Relaxed structures from a DFT study of an O vacancy holding one H in amorphous In-Ga-Zn oxide (In:Ga:Zn = 1:3:2)

They can include metastable forms and reference structures, such as a clean host or a free molecule. Learned potentials proposed many of the starting structures, and made any amorphous part.

A periodic cell (Ga36HIn12O95Zn24, charge +1), relaxed in HSE06:
168
Lattice="12.9295 0 0 0 12.9295 0 0 0 12.9295" pbc="T T T"
Ga 0.928 7.715 0.12
O 1.767 11.478 0.113
O 6.76 1.935 0.502
O 2.049 2.039 0.531
Ga 3.845 1.994 0.618
O 5.395 7.564 0.568
O 4.632 10.488 0.754
O 4.23 0.198 0.942
In 8.357 3.392 0.877
O 6.129 5 0.992
O 0.168 6.294 1
Ga 7.116 6.628 1.016
O 3.173 5.583 1.251
Ga 10.987 9.645 1.398
In 11.057 5.991 1.491
O 1.486 8.742 1.595
O 0.197 0.703 1.711
O 8.763 5.272 1.715
Ga 1.338 10.586 1.672
O 7.237 12.198 1.702
O 10.293 12.652 1.758
O 12.397 10.764 1.977
Ga 6.825 1.058 2.102
O 4.303 3.003 2.099
Ga 4.629 4.809 2.061
Zn 1.403 5.283 2.107
O 10.682 7.933 2.129
O 9.3 10.005 2.134
Ga 1.303 2.067 2.212
Ga 8.863 11.703 2.448
O 7.346 7.696 2.507
In 4.902 11.697 2.502
O 8.326 2.046 2.583
Ga 11.948 12.58 2.556
O 0.575 3.644 2.667
O 2.595 11.437 2.775
Ga 8.989 8.383 3.104
Ga 2.156 8.058 3.232
O 10.794 4.905 3.386
O 3.902 8.5 3.4
O 5.623 0.726 3.468
Zn 5.57 7.604 3.476
Ga 8.783 5.178 3.582
O 4.988 5.686 3.581
O 2.292 1.402 3.691
O 11.077 1.561 3.827
Zn 4.1 2.106 3.822
Zn 11.962 3.374 3.773
O 1.574 6.401 3.775
Ga 9.292 1.328 4
Ga 1.823 12.561 4.009
O 8.984 12.403 4.145
O 5.388 10.771 4.246
O 12.87 12.515 4.214
O 9.311 6.867 4.258
O 1.56 9.367 4.384
In 6.304 4.604 4.716
Zn 11.249 6.378 4.707
O 8.946 9.475 4.691
In 3.57 9.943 4.953
Zn 6.943 9.928 5.1
O 6.444 8.039 5.227
Zn 6.271 1.248 5.343
O 5.123 2.911 5.272
Ga 12.075 0.835 5.424
O 8.152 1.908 5.351
Ga 1.46 5.803 5.519
O 2.705 11.914 5.493
O 12.488 2.712 5.619
O 12.584 5.33 5.738
Zn 7.918 6.939 5.721
Zn 0.353 9.018 5.749
O 11.591 8.004 5.777
Ga 9.423 11.682 5.847
O 8.818 5.024 6.016
O 2.421 4.361 6.089
Ga 9.982 8.867 6.112
O 10.532 0.214 6.247
O 7.694 11.237 6.348
Ga 8.484 3.242 6.522
O 5.645 5.506 6.509
H 9.61 5.344 6.554
O 0.58 0.614 6.703
In 1.427 2.603 6.743
O 1.26 7.268 6.732
Zn 5.246 7.504 6.721
O 3.868 8.833 6.654
O 10.457 10.48 6.8
Ga 11.755 3.931 6.895
Zn 4.211 3.973 6.901
Ga 1.486 11.944 6.89
O 0.445 10.471 7.038
O 5.926 0.529 7.127
O 8.985 7.735 7.135
O 10.125 2.963 7.343
O 10.813 5.439 7.525
In 12.338 6.819 7.635
Zn 4.022 0.437 7.651
O 3.166 2.19 7.744
Ga 7.013 12.061 7.796
Zn 10.032 1.093 7.878
O 7.321 3.379 7.88
Zn 2.52 8.289 7.88
O 0.12 3.491 8.171
Zn 6.454 5.197 8.338
O 2.696 12.092 8.256
O 6.266 7.602 8.379
In 11.835 10.453 8.445
O 8.502 12.834 8.554
Zn 6.331 1.958 8.673
Zn 9.565 4.593 8.688
Ga 8.111 7.612 8.736
O 12.023 8.442 8.843
O 4.78 4.268 8.861
O 5.924 11.13 8.953
O 8.149 5.821 9.29
O 3.224 7.016 9.302
O 4.753 0.935 9.538
Zn 6.093 9.198 9.542
O 2.232 9.46 9.498
O 10.726 0.871 9.644
O 12.766 6.006 9.692
Ga 0.446 4.287 9.828
Ga 3.667 5.348 9.837
O 8.035 9.033 9.85
Ga 2.03 11.276 9.781
O 0.207 11.571 9.841
In 3.144 2.226 10.004
O 10.496 10.868 9.968
O 2.27 4.129 10.086
Ga 9.503 12.39 10.063
Ga 5.032 12.134 10.17
In 12.659 0.854 10.267
O 7.176 1.766 10.39
O 9.99 3.91 10.379
Ga 11.993 7.555 10.489
Ga 3.188 8.364 10.58
O 1.711 0.916 10.699
O 10.204 7.367 10.771
Zn 8.722 2.577 10.934
O 3.465 11.589 10.946
O 12.654 3.032 11.009
O 4.854 9.029 11.037
In 9.053 5.713 11.345
O 4.537 5.553 11.458
Zn 11.841 10.957 11.477
In 9.003 8.921 11.673
Ga 6.105 1.381 11.778
Ga 11.139 3.544 11.82
O 12.866 8.489 11.771
O 5.863 12.497 11.764
O 8.933 12.641 11.773
O 4.583 2.514 11.892
O 7.741 4.122 11.922
Zn 5.832 4.296 12.049
O 12.106 12.856 12.086
O 2.592 7.598 12.167
O 8.138 7.128 12.532
O 10.734 5.104 12.638
O 7.313 9.86 12.554
O 10.616 9.916 12.586
Zn 7.464 11.737 12.615
O 9.944 2.376 12.679
Ga 5.623 9.225 12.734
Zn 1.005 0.404 12.803
Ga 3.588 11.72 12.787
Zn 10.389 0.445 12.87
Ga 3.96 6.588 12.862
